Relaxed crystal structures

RbBiSe2 (R-3m), relaxed in r2SCAN:
{"group": "R-3m", "cell": {"a": 4.315, "c": 24.033}, "sites": [["Rb", "3a", 0, 0, 0], ["Bi", "3b", 0, 0, 0.5], ["Se", "6c", 0, 0, 0.2346]]}

RbBiCd2Se4 (P-3m1), relaxed in r2SCAN:
{"group": "P-3m1", "cell": {"a": 4.316, "c": 15.228}, "sites": [["Bi", "1a", 0, 0, 0], ["Rb", "1b", 0, 0, 0.5], ["Cd", "2d", "1/3", "2/3", 0.2767], ["Se", "2d", "1/3", "2/3", 0.1032], ["Se", "2d", "1/3", "2/3", 0.6572]]}

NaBiCd2Se4 (P-3m1), relaxed in r2SCAN:
{"group": "P-3m1", "cell": {"a": 4.253, "c": 14.353}, "sites": [["Bi", "1a", 0, 0, 0], ["Na", "1b", 0, 0, 0.5], ["Cd", "2d", "1/3", "2/3", 0.2959], ["Se", "2d", "1/3", "2/3", 0.112], ["Se", "2d", "1/3", "2/3", 0.6296]]}

AgBiCd2Se4 (P3m1), relaxed in r2SCAN:
{"group": "P3m1", "cell": {"a": 4.281, "c": 14.476}, "sites": [["Bi", "1a", 0, 0, 0], ["Se", "1b", "1/3", "2/3", 0.1084], ["Cd", "1b", "1/3", "2/3", 0.2947], ["Se", "1a", 0, 0, 0.3547], ["Ag", "1a", 0, 0, 0.5309], ["Se", "1b", "1/3", "2/3", 0.6289], ["Cd", "1c", "2/3", "1/3", 0.7082], ["Se", "1c", "2/3", "1/3", 0.888]]}
